Relaxed structures: P4/mmm CoPt(001) on Fd-3m ZnRh2O4(100)

5 cells of CoPt(001) on 1 of ZnRh2O4(100), with [2-10] along [011]; the film is strained by +0.7% and +0.7% in the plane and −0.7% along its normal. The learned potential PET-MAD placed the film on the substrate, for up to three pairs of terminations. DFT then relaxed up to 6 Å on each side of the interface, with the rest of the substrate held and the rest of the film rigid, and the same atoms of each slab alone.

The interface (20 Co, 44 O, 20 Pt, 22 Rh and 11 Zn atoms), relaxed in r2SCAN+rVV10:
117
Lattice="6.0143 0 0 0 6.0143 0 0 0 51.2" pbc="T T F"
O 1.665 3.435 6.844
Rh 0.313 4.628 7.19
O 4.829 5.679 7.298
Zn 2.681 2.93 8.295
O 6.008 1.282 9.219
O 0.009 4.556 9.182
Rh 1.445 5.937 9.215
Rh 4.527 5.96 9.169
O 2.981 1.316 9.257
O 2.994 4.582 9.317
Zn 5.99 2.848 10.302
O 1.644 0.003 11.272
O 4.38 0.005 11.267
Rh 3.003 1.497 11.328
Rh 3.007 4.51 11.339
O 1.618 3.003 11.419
O 4.376 3.005 11.422
Zn 6.002 0 12.389
O 3.007 1.62 13.376
O 3.007 4.395 13.376
O 0 1.62 13.54
Rh 1.504 3.007 13.458
Rh 4.511 3.007 13.458
O 0 4.395 13.54
Zn 3.007 0 14.521
O 1.388 3.007 15.502
O 4.627 3.007 15.502
Rh 0 1.504 15.584
Rh 0 4.511 15.584
O 1.388 0 15.666
O 4.627 0 15.666
Zn 3.007 3.007 16.648
O 0 1.388 17.629
O 0 4.627 17.629
Rh 1.504 0 17.711
Rh 4.511 0 17.711
O 3.007 1.388 17.793
O 3.007 4.627 17.793
Zn 0 3.007 18.774
O 1.62 0 19.755
O 4.395 0 19.755
Rh 3.007 1.504 19.837
Rh 3.007 4.511 19.837
O 1.62 3.007 19.919
O 4.395 3.007 19.919
Zn 0 0 20.9
O 3.007 1.62 21.881
O 3.007 4.395 21.881
O 0 1.62 22.046
Rh 1.504 3.007 21.963
Rh 4.511 3.007 21.963
O 0 4.395 22.046
Zn 3.007 0 23.027
O 1.388 3.007 24.008
O 4.627 3.007 24.008
Rh 0 1.504 24.09
Rh 0 4.511 24.09
O 1.388 0 24.172
O 4.627 0 24.172
Zn 2.997 2.998 25.172
O 5.991 1.346 26.107
O 5.991 4.64 26.112
Rh 1.496 6.006 26.218
Rh 4.486 6.004 26.233
O 2.999 1.384 26.321
O 3.022 4.615 26.345
Zn 5.85 2.986 27.11
O 1.553 2.931 28.174
O 1.539 6.008 28.237
O 4.306 5.983 28.287
Rh 2.941 1.479 28.396
Rh 2.865 4.438 28.387
O 4.418 3 28.502
Zn 5.855 0.105 29.463
Rh 0.196 3.453 29.753
O 2.083 4.234 30.279
O 2.849 1.296 30.352
Co 4.029 0.468 31.5
Co 0.118 1.713 31.517
Co 2.562 2.846 31.457
Co 1.307 5.526 31.469
Co 5 4.242 31.591
Pt 4.364 2.376 33.344
Pt 3.16 4.787 33.317
Pt 1.973 1.165 33.413
Pt 0.767 3.567 33.351
Pt 5.588 5.992 33.445
Co 3.76 0.544 35.213
Co 0.176 1.808 35.212
Co 2.557 2.998 35.19
Co 4.949 4.155 35.2
Co 1.393 5.344 35.212
Pt 1.966 1.163 37.048
Pt 4.372 2.365 37.048
Pt 0.763 3.568 37.048
Pt 3.169 4.771 37.048
Pt 5.575 5.974 37.048
Co 3.77 0.561 38.89
Co 0.162 1.764 38.89
Co 2.568 2.967 38.89
Co 4.973 4.17 38.89
Co 1.365 5.373 38.89
Pt 1.966 1.163 40.732
Pt 4.372 2.365 40.732
Pt 0.763 3.568 40.732
Pt 3.169 4.771 40.732
Pt 5.575 5.974 40.732
Co 3.77 0.561 42.574
Co 0.162 1.764 42.574
Co 2.568 2.967 42.574
Co 4.973 4.17 42.574
Co 1.365 5.373 42.574
Pt 1.966 1.163 44.416
Pt 4.372 2.365 44.416
Pt 0.763 3.568 44.416
Pt 3.169 4.771 44.416
Pt 5.575 5.974 44.416

The slab of Fd-3m ZnRh2O4(100) alone (44 O, 22 Rh and 11 Zn atoms), relaxed in r2SCAN+rVV10:
77
Lattice="6.0143 0 0 0 6.0143 0 0 0 38.4" pbc="T T F"
O 1.665 3.435 7.269
Rh 0.313 4.628 7.614
O 4.829 5.679 7.722
Zn 2.681 2.93 8.719
O 6.008 1.282 9.643
O 0.009 4.556 9.607
Rh 1.445 5.937 9.639
Rh 4.527 5.96 9.593
O 2.981 1.316 9.681
O 2.994 4.582 9.741
Zn 5.99 2.848 10.726
O 1.644 0.003 11.696
O 4.38 0.005 11.691
Rh 3.003 1.497 11.752
O 1.618 3.003 11.843
O 4.376 3.005 11.847
Rh 3.007 4.51 11.763
Zn 6.002 0 12.813
O 3.007 1.62 13.8
O 3.007 4.395 13.8
Rh 1.504 3.007 13.882
Rh 4.511 3.007 13.882
O 0 1.62 13.964
O 0 4.395 13.964
Zn 3.007 0 14.945
O 1.388 3.007 15.927
O 4.627 3.007 15.927
Rh 0 1.504 16.009
Rh 0 4.511 16.009
O 1.388 0 16.091
O 4.627 0 16.091
Zn 3.007 3.007 17.072
Rh 1.504 0 18.135
Rh 4.511 0 18.135
O 0 1.388 18.053
O 0 4.627 18.053
O 3.007 1.388 18.217
O 3.007 4.627 18.217
Zn 0 3.007 19.198
O 1.62 0 20.179
O 4.395 0 20.179
Rh 3.007 1.504 20.261
O 1.62 3.007 20.343
O 4.395 3.007 20.343
Rh 3.007 4.511 20.261
Zn 0 0 21.325
O 3.007 1.62 22.306
O 3.007 4.395 22.306
Rh 1.504 3.007 22.388
Rh 4.511 3.007 22.388
O 0 1.62 22.47
O 0 4.395 22.47
Zn 3.007 0 23.451
O 1.388 3.007 24.432
O 4.627 3.007 24.432
Rh 0 1.504 24.514
Rh 0 4.511 24.514
O 1.388 0 24.596
O 4.627 0 24.596
Zn 3.005 2.99 25.585
O 0.008 1.371 26.549
Rh 4.523 0.001 26.636
O 0.011 4.625 26.559
Rh 1.521 6.013 26.643
O 3.018 1.372 26.711
O 3.01 4.649 26.716
Zn 0.165 2.982 27.661
O 1.759 2.982 28.707
Rh 3.122 4.438 28.744
O 1.713 5.989 28.702
O 4.477 6.002 28.659
Rh 3.086 1.504 28.814
O 4.505 3.005 28.832
Zn 0.124 5.627 29.663
O 3.283 1.763 30.68
Rh 4.345 3.273 30.807
O 5.54 4.648 31.099

The strained slab of P4/mmm CoPt(001) alone (20 Co and 20 Pt atoms), relaxed in r2SCAN+rVV10:
40
Lattice="6.0143 0 0 0 6.0143 0 0 0 25.92" pbc="T T F"
Co 3.75 0.534 6.555
Co 0.141 1.736 6.555
Co 2.547 2.939 6.555
Co 4.953 4.142 6.555
Co 1.344 5.345 6.555
Pt 1.945 1.135 8.36
Pt 4.351 2.338 8.36
Pt 0.743 3.541 8.36
Pt 3.148 4.744 8.36
Pt 5.554 5.947 8.36
Co 3.75 0.534 10.191
Co 0.141 1.736 10.191
Co 2.547 2.939 10.191
Co 4.953 4.142 10.191
Co 1.344 5.345 10.191
Pt 1.945 1.135 12.039
Pt 4.351 2.338 12.039
Pt 0.743 3.541 12.039
Pt 3.148 4.744 12.039
Pt 5.554 5.947 12.039
Co 3.75 0.534 13.881
Co 0.141 1.736 13.881
Co 2.547 2.939 13.881
Co 4.953 4.142 13.881
Co 1.344 5.345 13.881
Pt 1.945 1.135 15.723
Pt 4.351 2.338 15.723
Pt 0.743 3.541 15.723
Pt 3.148 4.744 15.723
Pt 5.554 5.947 15.723
Co 3.75 0.534 17.565
Co 0.141 1.736 17.565
Co 2.547 2.939 17.565
Co 4.953 4.142 17.565
Co 1.344 5.345 17.565
Pt 1.945 1.135 19.407
Pt 4.351 2.338 19.407
Pt 0.743 3.541 19.407
Pt 3.148 4.744 19.407
Pt 5.554 5.947 19.407
